Relaxed structures from a DFT study of an adlayer of Me-amd on Al/Rh-terminated RhAl(110)

They can include metastable forms and reference structures, such as a clean host or a free molecule. Learned potentials proposed many of the starting structures, and made any amorphous part.

A slab (Al56C4H9N2Rh56), relaxed in rev-vdW-DF2 with the first 56 atoms held:
127
Lattice="14.6469 0 0 -4.8823 12.0831 0 0 0 27.5" pbc="T T F"
Al 3.662 0 6
Al 10.985 0 6
Rh 1.221 0.863 6
Rh 8.544 0.863 6
Al 6.103 1.726 6
Al 13.426 1.726 6
Rh 3.662 2.589 6
Rh 10.985 2.589 6
Al 1.221 3.452 6
Al 8.544 3.452 6
Rh -1.221 4.315 6
Rh 6.103 4.315 6
Al 3.662 5.178 6
Al 10.985 5.178 6
Rh 1.221 6.042 6
Rh 8.544 6.042 6
Al -1.221 6.905 6
Al 6.103 6.905 6
Rh 3.662 7.768 6
Rh 10.985 7.768 6
Al 1.221 8.631 6
Al 8.544 8.631 6
Rh -1.221 9.494 6
Rh 6.103 9.494 6
Al -3.662 10.357 6
Al 3.662 10.357 6
Rh 1.221 11.22 6
Rh 8.544 11.22 6
Al 0 0 8.114
Al 7.323 0 8.114
Rh 4.882 0.863 8.114
Rh 12.206 0.863 8.114
Al 2.441 1.726 8.114
Al 9.765 1.726 8.114
Rh 0 2.589 8.114
Rh 7.323 2.589 8.114
Al 4.882 3.452 8.114
Al 12.206 3.452 8.114
Rh 2.441 4.315 8.114
Rh 9.765 4.315 8.114
Al 0 5.178 8.114
Al 7.323 5.178 8.114
Rh -2.441 6.042 8.114
Rh 4.882 6.042 8.114
Al 2.441 6.905 8.114
Al 9.765 6.905 8.114
Rh 0 7.768 8.114
Rh 7.323 7.768 8.114
Al -2.441 8.631 8.114
Al 4.882 8.631 8.114
Rh 2.441 9.494 8.114
Rh 9.765 9.494 8.114
Al 0 10.357 8.114
Al 7.323 10.357 8.114
Rh -2.441 11.22 8.114
Rh 4.882 11.22 8.114
Rh 1.213 0.874 10.167
Rh 8.549 0.861 10.176
Al 6.115 1.734 10.224
Al 13.424 1.718 10.236
Rh 3.664 2.592 10.173
Rh 10.984 2.583 10.179
Al 1.223 3.452 10.235
Al 8.543 3.451 10.235
Rh -1.219 4.308 10.174
Rh 6.102 4.319 10.178
Al 3.662 5.182 10.237
Al 10.968 5.164 10.222
Rh 8.542 6.041 10.18
Rh 1.212 6.063 10.193
Al -1.222 6.911 10.235
Al 6.102 6.905 10.239
Rh 3.662 7.767 10.181
Rh 10.997 7.765 10.196
Al 8.549 8.629 10.241
Rh -1.212 9.488 10.238
Rh 6.106 9.49 10.181
Al -3.665 10.354 10.233
Al 3.668 10.356 10.234
Rh 1.217 11.213 10.2
Rh 8.547 11.212 10.183
Al -1.221 12.08 10.226
Al 6.108 12.077 10.236
Al 1.212 8.63 10.272
Rh 12.208 0.847 12.243
Rh 4.896 0.895 12.21
Rh -0.001 2.573 12.244
Rh 7.331 2.597 12.24
Rh 2.459 4.306 12.24
Rh 9.751 4.3 12.242
Rh 4.881 6.042 12.245
Rh 12.191 5.979 12.198
Rh 7.326 7.762 12.245
Rh 2.47 9.496 12.24
Rh -2.467 11.245 12.207
Rh 4.9 11.217 12.241
Rh -0.006 7.655 12.311
Rh 9.78 9.478 12.255
Al 7.357 0.015 12.373
Al 2.436 1.733 12.387
Al 9.766 1.719 12.429
Al 12.196 3.411 12.403
Al 4.897 3.464 12.418
Al 0.032 5.115 12.369
Al 7.322 5.177 12.425
Al 2.446 6.9 12.426
Al 9.756 6.897 12.398
Al 4.898 8.628 12.419
Al 7.339 10.343 12.432
Al 9.759 12.069 12.422
Al -2.44 8.656 12.502
Al 0.027 10.364 12.491
H -2.15 6.273 14.235
N -1.222 8.188 14.203
N -0.274 10.29 14.434
H 5.175 0.219 14.52
C -1.712 7.009 14.944
C -0.833 9.239 14.995
C -0.003 11.495 15.218
H -0.891 6.489 15.465
H -2.514 7.26 15.656
H -0.891 11.848 15.763
H 0.836 11.345 15.918
C -1.112 9.199 16.471
H -2.197 9.284 16.653
H -0.782 8.249 16.91
H -0.612 10.014 16.999

A slab (Al56C4H9N2Rh56), relaxed in rev-vdW-DF2 with the first 56 atoms held:
127
Lattice="14.6469 0 0 -4.8823 12.0831 0 0 0 27.5" pbc="T T F"
Al 3.662 0 6
Al 10.985 0 6
Rh 1.221 0.863 6
Rh 8.544 0.863 6
Al 6.103 1.726 6
Al 13.426 1.726 6
Rh 3.662 2.589 6
Rh 10.985 2.589 6
Al 1.221 3.452 6
Al 8.544 3.452 6
Rh -1.221 4.315 6
Rh 6.103 4.315 6
Al 3.662 5.178 6
Al 10.985 5.178 6
Rh 1.221 6.042 6
Rh 8.544 6.042 6
Al -1.221 6.905 6
Al 6.103 6.905 6
Rh 3.662 7.768 6
Rh 10.985 7.768 6
Al 1.221 8.631 6
Al 8.544 8.631 6
Rh -1.221 9.494 6
Rh 6.103 9.494 6
Al -3.662 10.357 6
Al 3.662 10.357 6
Rh 1.221 11.22 6
Rh 8.544 11.22 6
Al 0 0 8.114
Al 7.323 0 8.114
Rh 4.882 0.863 8.114
Rh 12.206 0.863 8.114
Al 2.441 1.726 8.114
Al 9.765 1.726 8.114
Rh 0 2.589 8.114
Rh 7.323 2.589 8.114
Al 4.882 3.452 8.114
Al 12.206 3.452 8.114
Rh 2.441 4.315 8.114
Rh 9.765 4.315 8.114
Al 0 5.178 8.114
Al 7.323 5.178 8.114
Rh -2.441 6.042 8.114
Rh 4.882 6.042 8.114
Al 2.441 6.905 8.114
Al 9.765 6.905 8.114
Rh 0 7.768 8.114
Rh 7.323 7.768 8.114
Al -2.441 8.631 8.114
Al 4.882 8.631 8.114
Rh 2.441 9.494 8.114
Rh 9.765 9.494 8.114
Al 0 10.357 8.114
Al 7.323 10.357 8.114
Rh -2.441 11.22 8.114
Rh 4.882 11.22 8.114
Al 10.985 0.004 10.237
Rh 1.219 0.863 10.18
Rh 8.536 0.885 10.193
Al 6.101 1.733 10.235
Al 13.425 1.727 10.239
Rh 3.673 2.586 10.196
Rh 10.985 2.588 10.181
Al 1.225 3.45 10.241
Rh -1.218 4.311 10.181
Rh 6.111 4.309 10.238
Al 3.658 5.176 10.233
Al 10.991 5.177 10.234
Rh 1.223 6.034 10.183
Rh 8.54 6.035 10.2
Al -1.216 6.898 10.236
Al 6.102 6.902 10.226
Rh 3.654 7.778 10.167
Rh 10.99 7.766 10.176
Al 1.218 8.623 10.236
Al 8.556 8.639 10.224
Rh -1.222 9.487 10.179
Rh 6.105 9.497 10.173
Al -3.663 10.356 10.235
Al 3.664 10.357 10.235
Rh 1.222 11.213 10.174
Rh 8.543 11.223 10.178
Al -1.237 12.069 10.222
Al 8.536 3.452 10.272
Rh 4.868 0.8 12.198
Rh 12.204 0.864 12.245
Rh 0.002 2.584 12.245
Rh 9.793 4.318 12.24
Rh -2.423 6.039 12.241
Rh 4.856 6.067 12.207
Rh 0.002 7.752 12.243
Rh 7.337 7.8 12.21
Rh 2.44 9.477 12.244
Rh 9.772 9.502 12.24
Rh -2.455 11.205 12.242
Rh 4.9 11.21 12.24
Rh 7.317 2.477 12.311
Rh 2.456 4.3 12.254
Al 14.645 -0.001 12.426
Al 2.432 1.719 12.398
Al 9.769 1.722 12.427
Al 12.221 3.45 12.419
Al 0.015 5.165 12.432
Al 2.435 6.89 12.422
Al 9.798 6.919 12.373
Al -2.439 8.624 12.429
Al 4.876 8.638 12.387
Al -0.01 10.316 12.403
Al 7.338 10.369 12.418
Al 2.473 12.02 12.369
Al 4.882 3.477 12.5
Al 7.351 5.185 12.491
H 5.18 1.091 14.233
N 6.096 3.012 14.201
N 7.04 5.115 14.432
H 7.617 7.125 14.517
C 5.61 1.832 14.943
C 6.478 4.066 14.992
C 7.306 6.322 15.215
H 6.432 1.318 15.469
H 4.803 2.079 15.65
H 6.413 6.684 15.746
H 8.135 6.171 15.927
C 6.187 4.029 16.466
H 5.099 4.085 16.638
H 6.538 3.09 16.913
H 6.661 4.859 16.994

A slab (Al56C4H9N2Rh56), relaxed in rev-vdW-DF2 with the first 56 atoms held:
127
Lattice="14.6469 0 0 -4.8823 12.0831 0 0 0 27.5" pbc="T T F"
Al 3.662 0 6
Al 10.985 0 6
Rh 1.221 0.863 6
Rh 8.544 0.863 6
Al 6.103 1.726 6
Al 13.426 1.726 6
Rh 3.662 2.589 6
Rh 10.985 2.589 6
Al 1.221 3.452 6
Al 8.544 3.452 6
Rh -1.221 4.315 6
Rh 6.103 4.315 6
Al 3.662 5.178 6
Al 10.985 5.178 6
Rh 1.221 6.042 6
Rh 8.544 6.042 6
Al -1.221 6.905 6
Al 6.103 6.905 6
Rh 3.662 7.768 6
Rh 10.985 7.768 6
Al 1.221 8.631 6
Al 8.544 8.631 6
Rh -1.221 9.494 6
Rh 6.103 9.494 6
Al -3.662 10.357 6
Al 3.662 10.357 6
Rh 1.221 11.22 6
Rh 8.544 11.22 6
Al 0 0 8.114
Al 7.323 0 8.114
Rh 4.882 0.863 8.114
Rh 12.206 0.863 8.114
Al 2.441 1.726 8.114
Al 9.765 1.726 8.114
Rh 0 2.589 8.114
Rh 7.323 2.589 8.114
Al 4.882 3.452 8.114
Al 12.206 3.452 8.114
Rh 2.441 4.315 8.114
Rh 9.765 4.315 8.114
Al 0 5.178 8.114
Al 7.323 5.178 8.114
Rh -2.441 6.042 8.114
Rh 4.882 6.042 8.114
Al 2.441 6.905 8.114
Al 9.765 6.905 8.114
Rh 0 7.768 8.114
Rh 7.323 7.768 8.114
Al -2.441 8.631 8.114
Al 4.882 8.631 8.114
Rh 2.441 9.494 8.114
Rh 9.765 9.494 8.114
Al 0 10.357 8.114
Al 7.323 10.357 8.114
Rh -2.441 11.22 8.114
Rh 4.882 11.22 8.114
Al 10.985 0.001 10.237
Rh 1.22 0.864 10.181
Rh 8.527 0.892 10.188
Al 13.427 1.727 10.24
Rh 3.663 2.583 10.18
Rh 10.984 2.589 10.18
Al 1.219 3.45 10.239
Rh -1.22 4.315 10.181
Rh 6.122 4.299 10.208
Al 3.66 5.176 10.231
Al 10.991 5.181 10.237
Rh 1.224 6.036 10.18
Rh 8.535 6.032 10.21
Al -1.214 6.903 10.237
Al 6.103 6.898 10.236
Rh 3.657 7.774 10.175
Rh 10.991 7.769 10.174
Al 1.22 8.626 10.238
Al 8.551 8.635 10.228
Rh -1.219 9.493 10.179
Rh 6.105 9.493 10.176
Al -3.66 10.36 10.236
Al 3.664 10.357 10.234
Rh 1.219 11.218 10.177
Rh 8.544 11.222 10.18
Al -1.228 12.077 10.236
Al 6.1 1.727 10.255
Al 8.54 3.459 10.273
Rh 4.864 0.837 12.238
Rh 12.21 0.862 12.245
Rh 0.002 2.587 12.244
Rh 2.438 4.308 12.246
Rh 9.808 4.308 12.241
Rh -2.422 6.049 12.244
Rh 4.866 6.041 12.218
Rh 0.005 7.76 12.242
Rh 7.332 7.787 12.225
Rh 2.441 9.486 12.244
Rh 9.775 9.505 12.239
Rh -2.447 11.213 12.246
Rh 4.89 11.214 12.236
Al 0.003 0.003 12.428
Al 2.43 1.719 12.423
Al 9.782 1.709 12.4
Rh 7.337 2.541 12.366
Al 4.86 3.454 12.36
Al 12.225 3.453 12.42
Al 0.008 5.173 12.429
Al 2.439 6.896 12.423
Al 9.798 6.923 12.353
Al -2.432 8.634 12.426
Al 4.878 8.63 12.395
Al -0.009 10.334 12.417
Al 7.332 10.364 12.414
Al 2.459 12.042 12.351
Al 7.311 5.16 12.577
N 7.134 2.756 14.484
N 7.474 5.045 14.494
H 7.607 7.132 14.508
H 5.928 1.052 14.667
H 7.593 0.827 15.25
C 6.754 1.546 15.209
C 7.316 3.885 15.159
C 7.603 6.295 15.238
H 8.547 6.36 15.806
H 6.751 6.474 15.914
H 6.399 1.739 16.23
C 7.346 3.894 16.67
H 7.937 4.739 17.038
H 7.79 2.975 17.068
H 6.33 3.994 17.087

A slab (Al56C4H9N2Rh56), relaxed in rev-vdW-DF2 with the first 56 atoms held:
127
Lattice="14.6469 0 0 -4.8823 12.0831 0 0 0 27.5" pbc="T T F"
Al 3.662 0 6
Al 10.985 0 6
Rh 1.221 0.863 6
Rh 8.544 0.863 6
Al 6.103 1.726 6
Al 13.426 1.726 6
Rh 3.662 2.589 6
Rh 10.985 2.589 6
Al 1.221 3.452 6
Al 8.544 3.452 6
Rh -1.221 4.315 6
Rh 6.103 4.315 6
Al 3.662 5.178 6
Al 10.985 5.178 6
Rh 1.221 6.042 6
Rh 8.544 6.042 6
Al -1.221 6.905 6
Al 6.103 6.905 6
Rh 3.662 7.768 6
Rh 10.985 7.768 6
Al 1.221 8.631 6
Al 8.544 8.631 6
Rh -1.221 9.494 6
Rh 6.103 9.494 6
Al -3.662 10.357 6
Al 3.662 10.357 6
Rh 1.221 11.22 6
Rh 8.544 11.22 6
Al 0 0 8.114
Al 7.323 0 8.114
Rh 4.882 0.863 8.114
Rh 12.206 0.863 8.114
Al 2.441 1.726 8.114
Al 9.765 1.726 8.114
Rh 0 2.589 8.114
Rh 7.323 2.589 8.114
Al 4.882 3.452 8.114
Al 12.206 3.452 8.114
Rh 2.441 4.315 8.114
Rh 9.765 4.315 8.114
Al 0 5.178 8.114
Al 7.323 5.178 8.114
Rh -2.441 6.042 8.114
Rh 4.882 6.042 8.114
Al 2.441 6.905 8.114
Al 9.765 6.905 8.114
Rh 0 7.768 8.114
Rh 7.323 7.768 8.114
Al -2.441 8.631 8.114
Al 4.882 8.631 8.114
Rh 2.441 9.494 8.114
Rh 9.765 9.494 8.114
Al 0 10.357 8.114
Al 7.323 10.357 8.114
Rh -2.441 11.22 8.114
Rh 4.882 11.22 8.114
Al 3.661 0.001 10.237
Rh 1.204 0.892 10.188
Rh 8.544 0.863 10.181
Al 6.103 1.727 10.24
Rh 3.66 2.589 10.18
Rh 10.986 2.583 10.179
Al 8.543 3.45 10.239
Rh -1.201 4.3 10.208
Rh 6.103 4.315 10.181
Al 3.667 5.181 10.237
Al 10.983 5.176 10.231
Rh 1.212 6.032 10.21
Rh 8.547 6.036 10.18
Al -1.22 6.897 10.236
Al 6.109 6.903 10.237
Rh 3.668 7.769 10.175
Rh 10.981 7.774 10.175
Al 1.228 8.634 10.229
Al 8.543 8.626 10.238
Rh -1.218 9.492 10.176
Rh 6.104 9.492 10.179
Al -3.659 10.357 10.233
Al 3.664 10.36 10.236
Rh 1.22 11.222 10.18
Rh 8.542 11.218 10.177
Al 6.095 12.076 10.236
Al 13.424 1.727 10.255
Al 1.216 3.459 10.273
Rh 12.187 0.836 12.237
Rh 4.886 0.862 12.245
Rh 7.325 2.587 12.244
Rh 2.483 4.309 12.241
Rh 9.761 4.308 12.246
Rh 4.901 6.049 12.244
Rh 12.189 6.041 12.218
Rh 0.008 7.787 12.225
Rh 7.329 7.76 12.242
Rh 2.451 9.504 12.239
Rh 9.764 9.485 12.244
Rh -2.433 11.214 12.236
Rh 4.876 11.212 12.246
Al 7.326 0.003 12.428
Al 2.458 1.709 12.401
Al 9.753 1.718 12.423
Rh 0.012 2.54 12.367
Al 4.901 3.453 12.42
Al 12.182 3.454 12.358
Al 7.332 5.173 12.429
Al 2.474 6.922 12.355
Al 9.762 6.896 12.424
Al -2.446 8.63 12.394
Al 4.891 8.633 12.426
Al 7.314 10.334 12.416
Al 0.008 10.364 12.414
Al -4.864 12.042 12.351
Al -0.011 5.158 12.577
N -0.214 2.759 14.482
N 0.124 5.047 14.497
H 0.287 7.133 14.503
H 13.221 1.057 14.659
H 0.241 0.824 15.233
C -0.597 1.546 15.201
C -0.053 3.889 15.16
C 0.236 6.301 15.237
H 1.154 6.357 15.847
H -0.644 6.497 15.871
H 13.703 1.733 16.226
C -0.077 3.9 16.672
H -1.113 3.92 17.049
H 0.418 3.014 17.084
H 0.434 4.784 17.063

A slab (Al56C4H9N2Rh56), relaxed in rev-vdW-DF2 with the first 56 atoms held:
127
Lattice="14.6469 0 0 -4.8823 12.0831 0 0 0 27.5" pbc="T T F"
Al 3.662 0 6
Al 10.985 0 6
Rh 1.221 0.863 6
Rh 8.544 0.863 6
Al 6.103 1.726 6
Al 13.426 1.726 6
Rh 3.662 2.589 6
Rh 10.985 2.589 6
Al 1.221 3.452 6
Al 8.544 3.452 6
Rh -1.221 4.315 6
Rh 6.103 4.315 6
Al 3.662 5.178 6
Al 10.985 5.178 6
Rh 1.221 6.042 6
Rh 8.544 6.042 6
Al -1.221 6.905 6
Al 6.103 6.905 6
Rh 3.662 7.768 6
Rh 10.985 7.768 6
Al 1.221 8.631 6
Al 8.544 8.631 6
Rh -1.221 9.494 6
Rh 6.103 9.494 6
Al -3.662 10.357 6
Al 3.662 10.357 6
Rh 1.221 11.22 6
Rh 8.544 11.22 6
Al 0 0 8.114
Al 7.323 0 8.114
Rh 4.882 0.863 8.114
Rh 12.206 0.863 8.114
Al 2.441 1.726 8.114
Al 9.765 1.726 8.114
Rh 0 2.589 8.114
Rh 7.323 2.589 8.114
Al 4.882 3.452 8.114
Al 12.206 3.452 8.114
Rh 2.441 4.315 8.114
Rh 9.765 4.315 8.114
Al 0 5.178 8.114
Al 7.323 5.178 8.114
Rh -2.441 6.042 8.114
Rh 4.882 6.042 8.114
Al 2.441 6.905 8.114
Al 9.765 6.905 8.114
Rh 0 7.768 8.114
Rh 7.323 7.768 8.114
Al -2.441 8.631 8.114
Al 4.882 8.631 8.114
Rh 2.441 9.494 8.114
Rh 9.765 9.494 8.114
Al 0 10.357 8.114
Al 7.323 10.357 8.114
Rh -2.441 11.22 8.114
Rh 4.882 11.22 8.114
Al 10.987 0.002 10.231
Rh 1.221 0.863 10.181
Rh 8.525 0.879 10.208
Al 13.428 1.728 10.239
Rh 3.663 2.59 10.18
Rh 10.984 2.595 10.18
Al 1.22 3.451 10.24
Rh -1.22 4.315 10.181
Rh 6.12 4.287 10.188
Al 3.662 5.178 10.237
Al 10.993 5.185 10.236
Rh 1.221 6.039 10.18
Rh 8.546 6.043 10.177
Al -1.222 6.901 10.236
Al 6.101 6.904 10.233
Rh 3.66 7.769 10.176
Rh 10.984 7.769 10.179
Al 1.213 8.627 10.229
Al 8.545 8.635 10.238
Rh -1.227 9.492 10.175
Rh 6.107 9.488 10.175
Al -3.668 10.359 10.237
Al 3.661 10.364 10.236
Rh 1.229 11.229 10.21
Rh 8.541 11.226 10.18
Al -1.226 12.081 10.237
Al 6.107 1.719 10.273
Al 8.547 3.451 10.255
Rh 4.84 0.87 12.241
Rh 12.209 0.871 12.246
Rh -0.002 2.592 12.244
Rh 2.438 4.317 12.245
Rh 9.783 4.342 12.237
Rh -2.435 6.049 12.246
Rh 4.874 6.047 12.236
Rh -0.01 7.757 12.239
Rh 7.324 7.776 12.244
Rh 2.433 9.475 12.225
Rh 9.76 9.501 12.242
Rh -2.46 11.213 12.244
Rh 4.899 11.22 12.218
Al 14.639 0.005 12.429
Al 2.422 1.725 12.42
Al 9.788 1.724 12.359
Rh 7.311 2.639 12.367
Al 4.865 3.469 12.401
Al 12.217 3.46 12.423
Al -0.003 5.176 12.428
Al 7.306 5.219 12.351
Al 2.433 6.897 12.414
Al 9.774 6.927 12.416
Al -2.45 8.628 12.426
Al 4.887 8.632 12.394
Al -0.033 10.339 12.354
Al 7.326 10.366 12.423
Al 7.335 0.019 12.578
N 7.191 0.132 14.497
N 7.532 2.42 14.483
H 2.158 10.129 14.506
H 8.744 4.121 14.66
C 7.362 1.291 15.16
C 7.916 3.631 15.203
H 7.079 4.353 15.241
C 2.187 10.963 15.238
H 1.256 10.904 15.828
H 3.053 10.774 15.893
H 8.268 3.441 16.226
C 7.363 1.282 16.672
H 6.813 0.417 17.055
H 8.39 1.223 17.066
H 6.893 2.185 17.077

A slab (Al56C8H18N4Rh56), relaxed in rev-vdW-DF2 with the first 56 atoms held:
142
Lattice="14.6469 0 0 -4.8823 12.0831 0 0 0 27.5" pbc="T T F"
Al 3.662 0 6
Al 10.985 0 6
Rh 1.221 0.863 6
Rh 8.544 0.863 6
Al 6.103 1.726 6
Al 13.426 1.726 6
Rh 3.662 2.589 6
Rh 10.985 2.589 6
Al 1.221 3.452 6
Al 8.544 3.452 6
Rh -1.221 4.315 6
Rh 6.103 4.315 6
Al 3.662 5.178 6
Al 10.985 5.178 6
Rh 1.221 6.042 6
Rh 8.544 6.042 6
Al -1.221 6.905 6
Al 6.103 6.905 6
Rh 3.662 7.768 6
Rh 10.985 7.768 6
Al 1.221 8.631 6
Al 8.544 8.631 6
Rh -1.221 9.494 6
Rh 6.103 9.494 6
Al -3.662 10.357 6
Al 3.662 10.357 6
Rh 1.221 11.22 6
Rh 8.544 11.22 6
Al 0 0 8.114
Al 7.323 0 8.114
Rh 4.882 0.863 8.114
Rh 12.206 0.863 8.114
Al 2.441 1.726 8.114
Al 9.765 1.726 8.114
Rh 0 2.589 8.114
Rh 7.323 2.589 8.114
Al 4.882 3.452 8.114
Al 12.206 3.452 8.114
Rh 2.441 4.315 8.114
Rh 9.765 4.315 8.114
Al 0 5.178 8.114
Al 7.323 5.178 8.114
Rh -2.441 6.042 8.114
Rh 4.882 6.042 8.114
Al 2.441 6.905 8.114
Al 9.765 6.905 8.114
Rh 0 7.768 8.114
Rh 7.323 7.768 8.114
Al -2.441 8.631 8.114
Al 4.882 8.631 8.114
Rh 2.441 9.494 8.114
Rh 9.765 9.494 8.114
Al 0 10.357 8.114
Al 7.323 10.357 8.114
Rh -2.441 11.22 8.114
Rh 4.882 11.22 8.114
Al 10.981 0.006 10.233
Rh 1.224 0.869 10.197
Rh 8.522 0.899 10.191
Al 6.101 1.732 10.245
Al 13.421 1.728 10.234
Rh 3.654 2.589 10.24
Rh 10.981 2.592 10.177
Rh -1.22 4.315 10.18
Rh 6.11 4.3 10.231
Al 3.664 5.17 10.225
Al 10.992 5.181 10.232
Rh 1.23 6.017 10.191
Rh 8.536 6.033 10.21
Al -1.216 6.9 10.234
Al 6.12 6.913 10.217
Rh 3.655 7.78 10.168
Rh 10.992 7.766 10.171
Al 1.218 8.627 10.232
Al 8.553 8.636 10.224
Rh -1.22 9.489 10.171
Rh 6.105 9.5 10.174
Al -3.673 10.351 10.219
Al 3.667 10.364 10.23
Rh 1.227 11.209 10.163
Rh 8.54 11.226 10.175
Al -1.226 12.08 10.22
Al 1.225 3.451 10.267
Al 8.533 3.463 10.275
Rh 4.896 0.809 12.202
Rh 12.194 0.866 12.244
Rh -0.021 2.583 12.24
Rh 9.81 4.316 12.235
Rh -2.422 6.046 12.245
Rh 4.887 6.107 12.178
Rh -0.011 7.769 12.239
Rh 7.342 7.804 12.222
Rh 2.443 9.501 12.243
Rh 9.766 9.497 12.236
Rh -2.459 11.177 12.206
Rh 4.886 11.232 12.235
Rh 2.441 4.416 12.3
Al 9.774 1.721 12.394
Rh 7.32 2.569 12.385
Al 4.862 3.438 12.44
Al 12.214 3.456 12.421
Al 0.001 5.178 12.434
Al 9.8 6.926 12.359
Al 2.41 6.959 12.367
Al -2.447 8.619 12.426
Al 4.888 8.673 12.385
Al 0 10.325 12.383
Al 7.329 10.373 12.426
Al 2.458 12.056 12.352
Al 9.736 12.071 12.385
Al 2.403 1.708 12.481
Al 7.326 5.178 12.565
N 3.706 3.868 14.186
H 4.611 5.79 14.221
N 2.784 1.754 14.418
N 7.292 2.76 14.517
N 7.529 5.064 14.493
H 7.516 7.154 14.518
H -2.651 11.823 14.507
H 6.234 0.981 14.816
C 4.137 5.069 14.924
C 3.32 2.817 14.979
C 2.514 0.551 15.205
H 7.954 0.87 15.24
C 7.507 3.897 15.165
C 7.656 6.316 15.231
C 7.07 1.534 15.276
H 3.28 5.589 15.387
H 4.899 4.846 15.688
H 8.653 6.451 15.688
H 3.4 0.206 15.762
H 1.667 0.697 15.896
H 6.883 6.429 16.012
H 6.81 1.712 16.331
C 3.546 2.887 16.465
H 4.623 2.913 16.692
C 7.757 3.91 16.659
H 3.103 3.803 16.879
H 8.395 4.759 16.927
H 3.107 2.03 16.981
H 8.26 2.995 16.988
H 6.823 4.012 17.237

A slab (Al56C8H18N4Rh56), relaxed in rev-vdW-DF2 with the first 56 atoms held:
142
Lattice="14.6469 0 0 -4.8823 12.0831 0 0 0 27.5" pbc="T T F"
Al 3.662 0 6
Al 10.985 0 6
Rh 1.221 0.863 6
Rh 8.544 0.863 6
Al 6.103 1.726 6
Al 13.426 1.726 6
Rh 3.662 2.589 6
Rh 10.985 2.589 6
Al 1.221 3.452 6
Al 8.544 3.452 6
Rh -1.221 4.315 6
Rh 6.103 4.315 6
Al 3.662 5.178 6
Al 10.985 5.178 6
Rh 1.221 6.042 6
Rh 8.544 6.042 6
Al -1.221 6.905 6
Al 6.103 6.905 6
Rh 3.662 7.768 6
Rh 10.985 7.768 6
Al 1.221 8.631 6
Al 8.544 8.631 6
Rh -1.221 9.494 6
Rh 6.103 9.494 6
Al -3.662 10.357 6
Al 3.662 10.357 6
Rh 1.221 11.22 6
Rh 8.544 11.22 6
Al 0 0 8.114
Al 7.323 0 8.114
Rh 4.882 0.863 8.114
Rh 12.206 0.863 8.114
Al 2.441 1.726 8.114
Al 9.765 1.726 8.114
Rh 0 2.589 8.114
Rh 7.323 2.589 8.114
Al 4.882 3.452 8.114
Al 12.206 3.452 8.114
Rh 2.441 4.315 8.114
Rh 9.765 4.315 8.114
Al 0 5.178 8.114
Al 7.323 5.178 8.114
Rh -2.441 6.042 8.114
Rh 4.882 6.042 8.114
Al 2.441 6.905 8.114
Al 9.765 6.905 8.114
Rh 0 7.768 8.114
Rh 7.323 7.768 8.114
Al -2.441 8.631 8.114
Al 4.882 8.631 8.114
Rh 2.441 9.494 8.114
Rh 9.765 9.494 8.114
Al 0 10.357 8.114
Al 7.323 10.357 8.114
Rh -2.441 11.22 8.114
Rh 4.882 11.22 8.114
Al 3.658 0.005 10.232
Al 10.984 -0.001 10.236
Rh 1.23 0.859 10.193
Rh 8.527 0.888 10.185
Al 13.43 1.725 10.24
Rh 3.67 2.582 10.241
Rh 10.987 2.586 10.178
Al 1.213 3.448 10.23
Rh -1.218 4.309 10.182
Rh 6.118 4.291 10.236
Al 3.664 5.17 10.221
Al 10.995 5.175 10.231
Rh 1.216 6.048 10.164
Rh 8.537 6.026 10.21
Al -1.216 6.897 10.233
Al 6.116 6.904 10.223
Rh 3.661 7.774 10.167
Rh 10.991 7.763 10.17
Al 1.223 8.628 10.231
Al 8.549 8.633 10.221
Rh -1.216 9.486 10.172
Rh 6.104 9.496 10.172
Al -3.675 10.346 10.216
Al 3.664 10.361 10.231
Rh 1.208 11.238 10.188
Rh 8.543 11.221 10.178
Al 6.093 1.728 10.296
Al 8.541 3.456 10.268
Rh 12.214 0.856 12.246
Rh 2.399 4.339 12.202
Rh 9.83 4.3 12.234
Rh -2.419 6.036 12.242
Rh 4.889 6.075 12.192
Rh 0.003 7.75 12.243
Rh 7.342 7.791 12.22
Rh 2.458 9.476 12.238
Rh 9.761 9.491 12.234
Rh -2.457 11.15 12.194
Rh 4.886 11.214 12.237
Rh 4.862 0.746 12.309
Rh 0.013 2.57 12.254
Al 9.803 6.92 12.342
Al 9.803 1.698 12.384
Rh 7.38 2.539 12.373
Al 12.242 3.441 12.435
Al -0.003 5.163 12.432
Al 2.43 6.909 12.371
Al -2.439 8.595 12.407
Al 4.896 8.643 12.396
Al 0.03 10.286 12.371
Al 7.328 10.361 12.42
Al 2.45 12.04 12.365
Al 9.758 12.076 12.409
Al 2.421 1.726 12.468
Al 4.906 3.45 12.467
Al 7.342 5.17 12.56
N 3.616 1.3 14.198
H -2.035 11.405 14.256
N 4.396 3.472 14.377
H 4.876 5.511 14.426
N 7.425 2.729 14.501
N 7.706 5.029 14.467
H 7.675 7.119 14.528
H 6.435 0.916 14.806
C 3.165 0.119 14.96
C 3.866 2.412 14.955
C 7.698 3.857 15.137
C 4.48 4.735 15.114
C 7.854 6.271 15.219
H 8.134 0.897 15.329
C 7.218 1.518 15.29
H 3.494 5.079 15.465
H 2.297 0.333 15.604
H 8.867 6.408 15.637
H -0.896 11.776 15.563
H 5.176 4.668 15.966
H 7.112 6.361 16.032
H 6.889 1.725 16.32
C 3.444 2.435 16.399
H 2.343 2.428 16.465
C 8.026 3.852 16.615
H 3.808 1.547 16.932
H 8.545 2.93 16.899
H 3.81 3.325 16.917
H 8.676 4.697 16.866
H 7.121 3.937 17.24
